Relaxed structures from a DFT study of interstitial O in a stack of amorphous HfO2 and amorphous SiO2 between TiN(001) electrodes with 1.7 more O per nm²

They can include metastable forms and reference structures, such as a clean host or a free molecule. Learned potentials proposed many of the starting structures, and made any amorphous part.

A periodic cell (Hf35N65O123Si24Ti65), relaxed in r2SCAN:
312
Lattice="10.79 0 0 0 10.79 0 -0.2897 2.055 31.5144" pbc="T T T"
N 10.605 1.18 -0.002
N 5.582 4.456 0.032
N 0.608 7.76 0.012
N 8.9 9.44 0.041
N 2.289 10.256 0.037
N 6.431 0.331 0.058
N 3.978 1.984 0.051
N 8.105 2.778 0.11
Ti 3.535 4.05 0.149
N 9.745 5.317 0.074
Ti 1.049 5.735 0.144
N 7.234 6.919 0.084
Ti 2.698 8.181 0.147
N 4.73 8.588 0.076
Ti 4.348 10.672 0.083
Ti 6.012 2.371 0.17
Ti 5.163 6.529 0.153
N 8.528 0.726 2.106
Ti 10.595 1.14 2.075
N 1.862 1.558 2.082
Ti 3.913 1.953 2.135
N 6.032 2.38 2.134
Ti 8.166 2.792 2.131
N 10.18 3.218 2.098
Ti 1.421 3.582 2.133
N 3.528 4.043 2.129
N 7.685 4.865 2.115
Ti 9.722 5.293 2.124
N 1.028 5.706 2.118
Ti 3.104 6.114 2.137
N 5.196 6.538 2.131
Ti 7.304 6.96 2.139
N 9.336 7.37 2.105
Ti 0.562 7.802 2.14
N 2.685 8.202 2.115
N 6.862 9.025 2.1
Ti 8.927 9.446 2.117
N 0.201 9.865 2.074
Ti 2.253 10.314 2.128
N 4.365 10.687 2.119
Ti 6.473 0.305 2.154
Ti 5.649 4.464 2.168
Ti 4.801 8.628 2.159
N 10.598 1.148 4.239
Ti 6.04 2.378 4.234
N 1.456 3.634 4.243
Ti 3.529 4.052 4.234
N 9.761 5.292 4.247
Ti 1.048 5.719 4.212
Ti 5.193 6.539 4.236
N 0.63 7.792 4.235
Ti 2.705 8.197 4.234
N 4.795 8.613 4.248
Ti 6.878 9.033 4.238
N 8.94 9.442 4.237
Ti 0.214 9.864 4.235
N 2.289 10.283 4.237
Ti 4.372 10.695 4.235
N 6.457 0.305 4.25
Ti 8.532 0.732 4.305
Ti 1.873 1.563 4.283
N 3.946 1.975 4.255
N 8.113 2.796 4.255
Ti 10.174 3.212 4.294
N 5.619 4.46 4.251
Ti 7.701 4.864 4.284
N 3.12 6.128 4.254
N 7.283 6.948 4.257
Ti 9.35 7.363 4.293
N 6.038 2.38 6.349
N 3.533 4.066 6.346
Ti 5.619 4.474 6.332
N 5.213 6.541 6.348
Ti 0.636 7.8 6.335
N 2.725 8.211 6.347
Ti 4.824 8.609 6.332
Ti 2.298 10.288 6.341
Ti 6.474 11.072 6.344
N 8.538 0.718 6.386
Ti 10.615 1.127 6.385
N 1.878 1.573 6.378
Ti 3.95 2.001 6.405
Ti 8.109 2.801 6.387
N 10.179 3.214 6.413
Ti 1.444 3.652 6.359
N 7.699 4.869 6.391
Ti 9.775 5.299 6.357
N 1.053 5.726 6.372
Ti 3.139 6.131 6.383
Ti 7.287 6.946 6.389
N 9.365 7.362 6.408
N 6.888 9.021 6.412
Ti 8.954 9.426 6.354
N 0.235 9.862 6.395
N 4.384 10.693 6.367
Ti 1.848 1.596 8.431
Ti 6.03 2.382 8.427
Ti 3.508 4.143 8.419
N 5.603 4.466 8.369
N 9.787 5.277 8.438
Ti 5.215 6.548 8.431
N 0.659 7.803 8.447
Ti 2.731 8.232 8.449
N 4.845 8.638 8.407
N 8.988 9.419 8.435
N 2.342 10.304 8.429
Ti 4.417 10.628 8.377
Ti 8.534 0.661 8.459
N 3.942 1.99 8.518
Ti 10.197 3.266 8.483
N 1.44 3.687 8.465
Ti 7.693 4.807 8.484
Ti 1.039 5.763 8.492
Ti 9.422 7.357 8.514
Ti 0.281 9.817 8.527
N 6.45 11.073 8.46
N 10.631 1.129 8.563
N 8.111 2.768 8.6
N 3.146 6.169 8.567
N 7.3 6.925 8.566
Ti 6.895 9.073 8.609
O 5.959 2.484 10.409
O 2.924 8.25 10.383
O 7.664 4.753 10.512
O 5.275 6.46 10.458
O 0.581 9.965 10.533
O 8.608 11.436 10.457
O 1.781 2.002 10.638
O 3.262 4.173 10.575
O 1.126 5.9 10.615
O 9.304 7.112 10.565
O 7.171 8.889 10.608
Hf 3.936 2.189 10.663
O 10.168 3.046 10.701
Hf 7.267 6.759 10.802
Hf 7.881 2.685 10.959
Hf 3.373 6.369 11.008
Hf -0.08 1.008 11.133
O 4.022 10.935 11.182
Hf 1.151 4.003 11.439
Hf 2.352 9.748 11.662
Hf 10.581 7.029 12.095
Hf 7.925 10.1 12.096
O 6.841 1.067 12.42
O 1.518 8.051 12.478
O 4.295 2.374 12.615
O 9.394 1.028 12.661
O 10.526 5.053 12.684
O 2.564 5.369 12.696
O 9.397 8.722 12.743
O 1.247 11.226 12.655
O 4.083 7.449 12.765
O 7.983 3.386 12.869
O 7.102 6.648 12.885
O 6.1 9.438 13.039
Hf 4.951 11.224 13.187
O 1.445 3.174 13.422
O 5.171 4.771 13.386
O 3.262 10.082 13.662
Hf 3.492 3.809 13.863
Hf 7.053 4.804 13.917
Hf 2.418 7.016 14.03
Hf 5.656 7.688 14.015
Hf 8.078 1.687 14.143
O -0.003 7.126 14.252
O 8.265 10.372 14.359
Hf -0.043 4.33 14.62
Hf 1.913 11.457 14.571
O 3.654 1.779 14.785
Hf 9.724 8.826 14.781
O 6.052 11.591 14.88
O 9.81 2.573 14.957
O 8.803 5.23 15.112
O 0.226 10.396 15.104
O 1.814 5.405 15.166
O 6.889 3.176 15.317
O 4.103 6.928 15.257
O 6.438 6.048 15.521
O 7.857 8.143 15.466
O 5.357 9.084 15.647
O 1.944 8.098 15.738
O 4.157 4.036 15.758
Hf 7.077 10.13 16.135
O 1.24 1.897 16.193
Hf 5.082 2.169 16.176
O 8.187 1.252 16.275
O 2.847 10.717 16.463
Hf 10.208 11.725 16.534
Hf 8.182 6.463 16.606
Hf 3.6 8.896 16.591
O 0.005 4.811 16.669
Hf 4.89 5.598 16.834
Hf 1.018 6.598 16.802
O 10.027 7.534 16.777
O 9.135 9.906 16.912
Hf 7.91 3.017 17.318
O 6.03 11.479 17.401
O 6.018 3.831 17.522
O 4.072 7.212 17.782
O 3.984 2.18 17.916
O 9.789 2.474 17.881
Hf 2.127 1.371 17.966
O 8.609 4.855 18.103
O 6.604 6.52 18.083
O 6.782 9.269 18.142
O 0.461 10.893 18.108
O 1.293 8.336 18.253
Hf 10.095 9.015 18.446
O 3.966 4.793 18.53
Hf -0.044 4.101 18.572
O 1.266 5.763 18.633
O 3.955 9.457 18.644
O 7.257 2.201 19.031
O 1.501 2.999 18.959
Hf 5.492 8.011 19.081
O 8.977 7.49 19.208
Hf 5.187 3.285 19.277
Hf 6.793 11.026 19.258
Hf 2.268 9.15 19.774
Hf 8.11 5.878 19.926
O 8.814 10.412 19.875
Hf 2.746 5.615 19.996
O 2.503 11.309 19.962
O 5.112 12.079 20.111
O 6.648 4.361 20.44
O 3.112 7.509 20.441
O 0.252 9.311 20.423
O 9.877 4.658 20.451
O 5.839 6.723 20.631
O 6.146 9.451 20.602
O 4.253 4.505 20.924
Si 3.752 11.681 20.922
Si 9.815 10.126 21.151
O 1.465 5.099 21.395
Si 5.624 5.281 21.356
O 3.995 10.253 21.676
Si 0.033 4.545 21.841
O 8.079 6.163 21.889
O 10.45 11.401 21.885
O 3.588 2.124 21.955
Si 5.555 9.845 22.051
O 9.108 9.207 22.284
O 0.169 3.027 22.359
O 6.38 11.164 22.523
Si 0.278 1.579 23.018
O 5.632 5.256 22.951
O 10.174 5.335 23.086
O 5.527 8.761 23.236
Si 8.691 5.937 23.358
O 1.812 11.969 23.392
Si 3.232 1.922 23.548
O 6.41 2.817 23.511
O 0.473 8.447 23.606
Si 9.643 8.686 23.734
Si 6.085 12.065 23.859
O 3.046 9.155 23.995
Si 6.306 4.332 24.102
O 8.856 7.346 24.129
O 4.483 11.865 24.163
O 7.788 4.95 24.294
O 10.314 12.171 24.433
O 3.116 3.237 24.477
Si 4.493 8.582 24.47
Si 1.615 8.852 24.693
O 4.246 7.025 24.827
O 9.417 9.779 24.898
O 6.988 11.522 25.045
O 5.347 4.291 25.409
O 1.132 10.198 25.427
Si 10.457 10.899 25.453
Si 3.795 3.946 25.79
O 1.845 7.644 25.754
O 4.998 9.25 25.862
O 2.908 5.254 26.128
Si 3.201 6.813 26.073
Si 7.109 11.619 26.665
O 7.843 2.236 26.964
O 10.222 11.351 26.955
O 7.819 10.244 27.143
O 3.734 3.132 27.169
O 5.587 11.764 27.21
O 3.904 7.43 27.41
Si 4.85 8.762 27.43
O 8.213 4.837 27.597
O 8.65 7.531 27.593
O 1.693 12.442 27.657
O 10.176 3.022 27.801
Si 8.579 3.289 27.965
Si 0.107 12.374 28.021
O 6.277 8.48 28.101
Si 7.866 8.907 28.087
O 4.147 9.925 28.337
Si 2.816 2.562 28.386
Si 8.54 6.16 28.518
Si 4.991 11.305 28.64
O 3.926 12.427 29.239
O 2.087 3.547 29.413
O 9.817 5.691 29.428
O 8.117 2.943 29.473
O 8.641 9.315 29.45
O -0.089 11.836 29.508
O 7.359 6.545 29.565
O 6.246 11.09 29.591
Ti 9.933 5.32 31.247
Ti 8.982 9.391 31.248
Ti 8.198 2.812 31.288
Ti 1.645 3.621 31.279
Ti -0.087 11.875 31.349
Ti 7.337 6.887 31.377
Ti 6.549 11.106 31.446
N 1.177 5.686 31.502
N 2.819 8.176 31.502

A periodic cell (Hf35N65O123Si24Ti65), relaxed in r2SCAN:
312
Lattice="10.79 0 0 0 10.79 0 -0.2897 2.055 31.5144" pbc="T T T"
N 5.564 4.417 0.029
N 0.59 7.721 0.016
N 8.884 9.403 0.039
N 2.274 10.221 0.029
N 6.412 0.292 0.053
N 3.958 1.944 0.053
N 8.082 2.737 0.11
Ti 3.511 4.014 0.147
N 9.726 5.276 0.08
Ti 1.029 5.696 0.145
Ti 5.142 6.49 0.149
N 7.216 6.878 0.08
Ti 2.677 8.14 0.146
N 4.711 8.548 0.069
Ti 4.333 10.627 0.076
Ti 5.991 2.331 0.168
N 8.504 0.685 2.103
Ti 10.574 1.097 2.068
N 1.838 1.516 2.079
Ti 3.885 1.912 2.134
N 6.006 2.339 2.129
Ti 8.141 2.75 2.13
N 10.155 3.177 2.094
Ti 1.399 3.538 2.134
N 3.504 4.003 2.128
N 7.659 4.825 2.113
Ti 9.695 5.252 2.124
N 1.004 5.664 2.117
Ti 3.081 6.076 2.134
N 5.17 6.497 2.132
Ti 7.277 6.92 2.137
N 9.312 7.33 2.106
Ti 0.54 7.762 2.142
N 2.661 8.161 2.117
N 6.837 8.984 2.095
Ti 8.903 9.408 2.115
N 0.178 9.825 2.071
Ti 2.23 10.274 2.124
N 4.34 10.645 2.114
Ti 6.446 0.261 2.152
Ti 5.622 4.427 2.167
Ti 4.776 8.583 2.156
N 10.567 1.105 4.233
N 3.914 1.932 4.248
Ti 6.008 2.337 4.229
N 8.08 2.756 4.248
N 1.424 3.591 4.239
Ti 3.497 4.013 4.23
N 9.728 5.25 4.243
Ti 1.018 5.68 4.211
Ti 5.158 6.499 4.239
N 0.599 7.749 4.237
Ti 2.673 8.152 4.236
Ti 6.846 8.99 4.231
N 8.908 9.399 4.235
Ti 0.182 9.819 4.232
N 2.258 10.239 4.234
Ti 4.341 10.65 4.233
N 6.424 11.053 4.245
Ti 8.498 0.69 4.302
Ti 1.842 1.517 4.283
Ti 10.142 3.171 4.289
N 5.587 4.42 4.251
Ti 7.668 4.825 4.282
N 3.088 6.086 4.263
N 7.249 6.907 4.258
Ti 9.319 7.321 4.293
N 4.763 8.571 4.251
N 6 2.338 6.345
Ti 1.403 3.61 6.348
N 3.495 4.021 6.343
Ti 5.58 4.438 6.333
Ti 0.602 7.754 6.337
Ti 4.783 8.56 6.343
Ti 8.913 9.381 6.35
Ti 2.26 10.235 6.339
Ti 6.434 11.024 6.335
N 8.498 0.677 6.375
Ti 10.576 1.081 6.381
N 1.839 1.526 6.368
Ti 3.91 1.957 6.392
Ti 8.069 2.762 6.37
N 10.138 3.172 6.403
N 7.658 4.83 6.39
Ti 9.734 5.259 6.351
N 1.013 5.682 6.375
Ti 3.102 6.087 6.41
N 5.173 6.499 6.356
Ti 7.241 6.91 6.393
N 9.325 7.319 6.407
N 2.687 8.164 6.367
N 6.846 8.978 6.412
N 0.196 9.815 6.389
N 4.345 10.646 6.362
Ti 8.477 0.631 8.437
Ti 1.797 1.54 8.418
Ti 6.002 2.343 8.43
N 1.395 3.637 8.438
Ti 3.469 4.074 8.41
N 5.558 4.424 8.373
N 9.74 5.238 8.438
Ti 5.174 6.516 8.444
N 4.795 8.595 8.429
N 8.942 9.38 8.428
N 2.298 10.252 8.423
Ti 4.371 10.58 8.37
N 6.406 11.031 8.445
N 3.902 1.938 8.493
Ti 10.146 3.235 8.469
Ti 7.646 4.767 8.491
Ti 0.982 5.711 8.5
Ti 9.372 7.31 8.513
N 0.613 7.75 8.451
Ti 2.688 8.198 8.485
Ti 0.234 9.752 8.524
N 10.577 1.079 8.567
N 8.068 2.736 8.583
N 3.1 6.113 8.611
N 7.252 6.894 8.572
Ti 6.859 9.042 8.639
O 5.923 2.418 10.382
O 8.521 11.413 10.435
O 7.599 4.735 10.493
O 5.198 6.468 10.524
O 2.841 8.153 10.493
O 0.528 9.88 10.494
O 1.713 1.922 10.564
Hf 3.878 2.078 10.629
O 3.187 4.068 10.565
O 1.057 5.807 10.618
O 9.254 7.076 10.585
O 7.149 8.88 10.608
O 10.118 3.041 10.66
Hf 7.203 6.744 10.811
Hf 3.264 6.205 10.894
Hf 10.619 0.969 11.003
Hf 7.831 2.687 11.028
O 3.891 10.861 11.183
Hf 1.085 3.916 11.457
Hf 2.237 9.692 11.727
Hf 7.898 10.176 12.091
Hf 10.449 6.996 12.154
O 6.813 1.172 12.468
O 4.325 2.322 12.539
O 1.041 11.16 12.541
O 9.314 1.196 12.582
O 1.388 7.971 12.644
O 10.559 4.983 12.741
O 2.57 5.369 12.718
O 9.428 8.874 12.718
O 7.939 3.537 12.88
O 7.172 6.696 12.886
O 6.091 9.566 12.961
O 5.145 4.667 13.107
O 1.628 2.93 13.263
Hf 4.877 11.287 13.257
O 4.151 7.507 13.366
O 3.083 10.296 13.707
Hf 3.538 3.767 13.784
Hf 6.852 4.865 13.935
Hf 8.045 1.815 14.127
Hf 2.41 6.997 14.144
Hf 5.916 7.915 14.112
O 10.088 6.931 14.239
Hf 1.711 1.064 14.309
O 8.224 10.443 14.376
O 3.612 1.828 14.697
Hf 10.389 4.848 14.789
Hf 9.722 8.97 14.778
O 9.763 2.866 14.9
O 0.121 10.705 15.048
O 5.933 11.585 14.956
O 6.681 3.219 15.234
O 1.497 5.49 15.192
O 5.929 6.204 15.231
O 1.685 8.412 15.368
O 8.4 5.125 15.624
O 7.889 8.209 15.555
O 4.079 4.052 15.741
O 5.258 9.088 15.69
O 8.139 1.464 16.211
O 1.294 2 16.236
O 3.38 6.956 16.249
Hf 7.031 10.238 16.195
Hf 4.812 2.048 16.332
Hf 10.176 1.177 16.516
Hf 3.325 9.246 16.459
O 10.27 8.002 16.746
O 3.335 11.194 16.717
Hf 4.887 5.614 16.805
O 10.491 5.569 16.935
Hf 7.905 3.38 17.021
Hf 8.559 6.734 16.998
Hf 1.341 6.84 17.064
O 9.039 10.2 17.056
O 6.007 11.536 17.477
O 9.813 2.881 17.605
O 5.969 3.925 17.592
O 6.604 6.721 17.706
O 1.612 9.034 17.788
Hf 2.08 1.558 18.12
O 6.829 9.312 18.125
O 0.343 11.189 18.139
O 3.942 2.52 18.228
O 1.877 5.102 18.176
O 8.525 4.933 18.356
O 4.037 8.996 18.399
Hf 10.292 9.303 18.364
Hf 0.004 4.265 18.617
O 4.328 6.273 18.596
O 7.417 2.215 18.931
O 9.019 7.482 18.99
Hf 5.603 7.888 19.07
O 1.403 7.196 19.221
Hf 7.006 10.969 19.246
O 1.187 2.861 19.26
Hf 5.634 3.087 19.382
Hf 2.417 8.939 19.729
O 2.731 11.164 19.824
Hf 2.794 5.815 19.93
O 8.944 10.392 19.927
Hf 8.324 5.94 20.135
O 5.329 11.952 20.114
O 0.414 9.394 20.352
O 6.928 4.266 20.618
O 4.472 4.556 20.552
O 10.094 4.79 20.551
O 6.269 6.638 20.587
O 3.539 7.595 20.64
O 6.282 9.389 20.576
Si 3.901 11.612 20.851
Si 9.972 10.097 21.172
Si 5.774 5.234 21.272
O 1.68 5.174 21.475
O 4.155 10.253 21.697
O 3.717 2.11 21.833
Si 0.272 4.573 21.926
O 10.512 11.389 21.944
Si 5.709 9.811 22.026
O 8.353 6.274 22.055
O 0.4 3.019 22.331
O 9.302 9.097 22.262
O 6.566 11.123 22.494
O 5.665 5.183 22.868
Si 0.442 1.576 23.004
O 10.352 5.229 23.23
O 5.687 8.742 23.23
O 1.975 11.89 23.295
Si 3.368 1.897 23.44
O 6.592 2.804 23.469
Si 8.906 5.922 23.509
O 0.663 8.487 23.593
Si 9.832 8.67 23.746
Si 6.244 12.051 23.805
Si 6.396 4.318 24.046
O 3.215 9.194 24.025
O 4.635 11.885 24.072
O 7.846 4.986 24.325
O 9.134 7.323 24.283
O 3.194 3.199 24.387
Si 4.649 8.566 24.456
O 10.532 12.231 24.456
Si 1.781 8.887 24.702
O 4.371 7.007 24.79
O 9.565 9.833 24.83
O 7.091 11.498 25.028
O 5.414 4.234 25.339
Si -0.19 10.927 25.44
O 1.27 10.213 25.458
Si 3.857 3.904 25.713
O 1.98 7.654 25.74
O 5.159 9.201 25.862
O 2.993 5.23 26.04
Si 3.317 6.786 26.025
Si 7.177 11.584 26.647
O 10.273 11.339 26.938
O 7.898 2.203 26.961
O 3.753 3.101 27.104
O 7.883 10.208 27.134
O 5.651 11.732 27.185
O 4.019 7.372 27.379
Si 4.936 8.723 27.421
O 8.24 4.808 27.593
O 8.693 7.499 27.61
O 1.719 12.418 27.653
O 10.208 3.005 27.829
Si 8.607 3.262 27.969
Si 0.136 12.352 28.023
O 6.337 8.466 28.148
Si 7.922 8.885 28.093
Si 2.855 2.544 28.344
O 4.19 9.892 28.289
Si 8.559 6.125 28.522
Si 5.025 11.276 28.603
O 3.961 12.404 29.196
O 2.129 3.523 29.388
O 9.826 5.65 29.441
O 8.118 2.915 29.47
O 8.683 9.292 29.461
O -0.077 11.799 29.503
O 7.368 6.499 29.563
O 6.255 11.059 29.588
Ti 1.645 3.58 31.244
Ti 8.174 2.773 31.283
Ti 9.922 5.275 31.259
Ti 8.975 9.355 31.262
Ti -0.104 11.841 31.343
Ti 7.319 6.847 31.368
Ti 6.533 11.063 31.439
N 10.301 3.194 31.511
N 1.162 5.643 31.501
N 2.798 8.136 31.5

A periodic cell (Hf35N65O123Si24Ti65), relaxed in r2SCAN:
312
Lattice="10.79 0 0 0 10.79 0 -0.2897 2.055 31.5144" pbc="T T T"
N 10.623 1.148 0.01
N 5.597 4.426 0.034
N 0.623 7.729 0.03
N 8.915 9.412 0.049
N 2.31 10.23 0.048
N 6.445 0.297 0.056
N 3.991 1.954 0.062
N 8.114 2.742 0.117
N 9.76 5.283 0.088
N 7.249 6.886 0.087
N 4.744 8.555 0.082
Ti 4.369 10.629 0.088
Ti 6.022 2.341 0.174
Ti 3.543 4.024 0.156
Ti 1.062 5.705 0.154
Ti 5.175 6.499 0.158
Ti 2.707 8.15 0.159
N 8.534 0.697 2.114
Ti 10.604 1.111 2.081
N 1.871 1.528 2.091
Ti 3.918 1.924 2.143
N 6.038 2.351 2.137
Ti 8.171 2.762 2.135
N 10.187 3.189 2.102
Ti 1.432 3.55 2.142
N 3.536 4.015 2.137
N 7.691 4.836 2.119
Ti 9.726 5.263 2.131
N 1.035 5.676 2.127
Ti 3.113 6.087 2.144
N 5.202 6.509 2.139
Ti 7.308 6.931 2.143
N 9.344 7.342 2.113
N 2.693 8.173 2.128
N 6.868 8.996 2.105
Ti 8.931 9.42 2.125
N 0.209 9.837 2.084
Ti 2.265 10.287 2.138
N 4.373 10.657 2.124
Ti 6.478 0.274 2.159
Ti 5.655 4.437 2.172
Ti 0.571 7.773 2.153
Ti 4.81 8.596 2.166
N 10.597 1.122 4.243
Ti 6.038 2.353 4.237
N 1.454 3.608 4.249
Ti 3.527 4.029 4.239
Ti 1.05 5.695 4.22
Ti 5.187 6.515 4.243
N 0.629 7.766 4.247
Ti 2.703 8.169 4.245
Ti 6.874 9.008 4.249
N 8.938 9.417 4.241
Ti 0.213 9.837 4.239
N 2.288 10.255 4.248
Ti 4.37 10.667 4.24
N 6.453 0.28 4.253
Ti 8.528 0.708 4.31
Ti 1.872 1.536 4.294
N 3.944 1.949 4.259
N 8.11 2.772 4.256
Ti 10.172 3.188 4.296
N 5.616 4.437 4.257
Ti 7.697 4.84 4.289
N 9.759 5.267 4.251
N 3.117 6.103 4.27
N 7.279 6.924 4.261
Ti 9.349 7.338 4.299
N 4.791 8.587 4.259
Ti 5.605 4.455 6.34
Ti 0.635 7.776 6.346
Ti 6.457 11.052 6.346
N 8.526 0.699 6.384
Ti 10.607 1.104 6.387
N 1.867 1.548 6.381
Ti 3.936 1.975 6.406
N 6.027 2.36 6.353
Ti 8.098 2.785 6.381
N 10.168 3.194 6.412
Ti 1.433 3.631 6.362
N 3.521 4.042 6.354
N 7.686 4.851 6.391
Ti 9.767 5.28 6.358
N 1.043 5.704 6.385
Ti 3.128 6.109 6.41
N 5.198 6.521 6.359
Ti 7.269 6.928 6.394
N 9.355 7.342 6.405
N 2.715 8.185 6.379
Ti 4.801 8.585 6.35
N 6.872 9.002 6.415
Ti 8.946 9.406 6.354
N 0.226 9.837 6.4
Ti 2.288 10.256 6.354
N 4.371 10.668 6.376
Ti 8.517 0.656 8.444
Ti 1.816 1.567 8.432
Ti 6.022 2.361 8.436
Ti 3.488 4.116 8.421
N 5.582 4.452 8.375
N 9.77 5.264 8.441
Ti 5.183 6.537 8.446
N 4.814 8.618 8.437
N 8.973 9.407 8.431
N 2.323 10.273 8.44
Ti 4.39 10.601 8.393
N 3.922 1.966 8.504
Ti 10.176 3.259 8.482
N 1.422 3.662 8.463
Ti 7.67 4.795 8.484
Ti 1.025 5.74 8.515
Ti 9.407 7.342 8.492
N 0.642 7.779 8.462
Ti 2.716 8.204 8.512
Ti 0.261 9.788 8.536
N 6.431 11.062 8.458
N 10.605 1.105 8.565
N 8.092 2.762 8.593
N 3.128 6.138 8.619
N 7.277 6.918 8.553
Ti 6.877 9.07 8.585
O 5.93 2.478 10.391
O 7.63 4.781 10.482
O 5.234 6.495 10.499
O 9.279 7.13 10.549
O 2.853 8.156 10.523
O 0.548 9.93 10.521
O 8.576 11.443 10.454
O 1.735 1.933 10.604
Hf 3.898 2.121 10.635
O 3.188 4.115 10.621
O 1.107 5.873 10.64
O 7.15 8.912 10.578
O 10.145 3.063 10.656
Hf 7.232 6.795 10.762
Hf 7.856 2.727 10.997
Hf 3.347 6.248 11.04
Hf 10.658 1.001 11.091
O 3.919 10.887 11.145
Hf 1.091 3.953 11.462
Hf 2.261 9.735 11.724
Hf 7.861 10.197 12.027
Hf 10.497 7.043 12.079
O 6.812 1.185 12.418
O 9.343 1.305 12.623
O 4.283 2.284 12.575
O 9.42 8.95 12.632
O 10.503 5.047 12.653
O 1.381 8.051 12.691
O 1.034 11.145 12.663
O 7.905 3.583 12.83
O 2.489 5.415 12.789
O 7.121 6.754 12.842
O 5.016 4.677 12.915
O 6.061 9.577 12.903
O 4.117 7.497 13.15
Hf 4.846 11.253 13.231
O 1.568 2.954 13.284
Hf 3.45 3.736 13.743
O 3.109 10.245 13.655
Hf 6.71 4.913 13.773
Hf 8.005 1.841 14.07
Hf 2.431 7.075 14.141
Hf 5.843 7.937 14.059
O 10.028 7.019 14.167
O 8.175 10.467 14.329
Hf 1.724 11.706 14.512
Hf 10.273 4.982 14.682
Hf 9.623 9.016 14.671
O 3.577 1.817 14.79
O 5.943 11.637 14.886
O 9.515 3.11 15.028
O 5.701 6.184 15.047
O 6.606 3.259 15.084
O 1.384 5.626 15.15
O -0.047 10.716 15.187
O 8.236 5.31 15.475
O 7.817 8.311 15.526
O 1.639 8.435 15.479
O 5.137 9.144 15.602
O 4.002 4.117 15.654
O 8.122 1.492 16.14
Hf 5.01 2.253 16.209
O 3.337 6.952 16.216
Hf 6.958 10.332 16.163
O 1.148 2.034 16.252
Hf 3.378 9.094 16.636
O 2.822 10.931 16.586
Hf 10.091 1.195 16.714
Hf 8.065 3.588 16.732
O 10.336 5.539 16.778
Hf 4.81 5.624 16.775
O 10.093 8.14 16.813
Hf 1.099 6.873 16.894
Hf 8.443 6.812 17.029
O 6.033 3.86 17.434
O 6.416 6.756 17.35
O 5.991 11.701 17.428
O 8.761 10.412 17.534
O 9.765 2.946 17.685
O 3.964 2.478 18.038
O 6.516 9.407 17.953
Hf 2.13 1.614 18.051
O 8.332 5.009 18.236
O 1.514 8.524 18.206
O 0.393 11.035 18.188
O 1.771 5.551 18.284
Hf 10.21 9.291 18.549
O 4.363 6.246 18.64
O 4.032 8.935 18.578
Hf -0.063 4.467 18.678
O 1.338 3.091 19.045
O 8.109 7.655 18.957
Hf 5.838 7.789 18.993
O 7.55 2.06 19.052
Hf 7.147 10.882 19.165
Hf 5.845 2.974 19.258
O 10.284 6.489 19.264
O 2.724 11.252 19.838
Hf 2.475 9.062 19.902
Hf 2.877 5.583 19.973
Hf 8.49 5.968 20.112
O 8.989 10.252 20.105
O 5.357 11.916 20.067
O 6.968 4.209 20.53
O 4.497 4.397 20.517
O 0.425 9.236 20.477
O 6.376 9.333 20.526
O 9.89 4.308 20.615
O 6.178 6.577 20.615
O 2.966 7.398 20.72
Si 3.963 11.604 20.831
Si 5.811 5.121 21.217
O 1.502 4.993 21.282
Si 10.004 9.949 21.344
O 4.163 10.122 21.535
O 3.771 1.995 21.92
Si 0.168 4.323 21.881
Si 5.743 9.72 21.951
O 8.369 6.265 22.053
O -0.193 11.24 22.055
O 0.529 2.853 22.436
O 9.305 8.984 22.426
O 6.544 11.034 22.482
O 5.665 5.043 22.815
Si 0.516 12.214 23.119
O 10.316 5.044 23.187
O 5.676 8.655 23.159
O 2.042 11.722 23.4
Si 3.415 1.761 23.515
O 6.593 2.691 23.453
Si 8.916 5.809 23.48
O 0.704 8.395 23.668
Si 6.271 11.943 23.812
Si 9.876 8.52 23.881
Si 6.401 4.211 24.008
O 3.248 9.118 24.03
O 4.678 11.743 24.136
O 7.841 4.883 24.284
O 3.227 3.073 24.44
O 9.211 7.142 24.357
Si 4.692 8.49 24.431
O -0.218 12.078 24.55
O 4.426 6.931 24.774
Si 1.837 8.802 24.755
O 9.622 9.661 24.991
O 7.161 11.427 25.024
O 5.449 4.147 25.323
O 1.331 10.102 25.555
Si -0.141 10.79 25.551
Si 3.905 3.82 25.731
O 2.057 7.567 25.78
O 5.227 9.127 25.83
O 3.052 5.155 26.043
Si 3.4 6.704 26.032
Si 7.22 11.555 26.644
O 7.929 2.182 26.955
O 10.323 11.25 27.032
O 3.82 3.052 27.141
O 7.928 10.192 27.155
O 5.691 11.695 27.177
O 4.119 7.299 27.372
Si 5.005 8.671 27.399
O 8.285 4.792 27.599
O 8.758 7.486 27.625
O 1.754 12.401 27.657
O 10.239 2.971 27.814
Si 8.641 3.241 27.963
O 6.398 8.439 28.145
Si 7.979 8.867 28.106
Si 0.178 12.332 28.05
O 4.243 9.841 28.256
Si 2.897 2.507 28.363
Si 8.608 6.108 28.53
Si 5.059 11.232 28.593
O 3.986 12.343 29.204
O 2.174 3.494 29.402
O 8.158 2.901 29.469
O 9.871 5.634 29.453
O 8.73 9.286 29.475
O -0.022 11.821 29.544
O 7.416 6.491 29.569
O 6.283 11.031 29.591
Ti 8.205 2.779 31.284
Ti 1.684 3.584 31.255
Ti 9.96 5.276 31.274
Ti 9.012 9.362 31.276
Ti 7.354 6.853 31.37
Ti 6.567 11.069 31.439
Ti -0.071 11.854 31.376
N 1.198 5.65 31.51
N 2.83 8.146 31.509
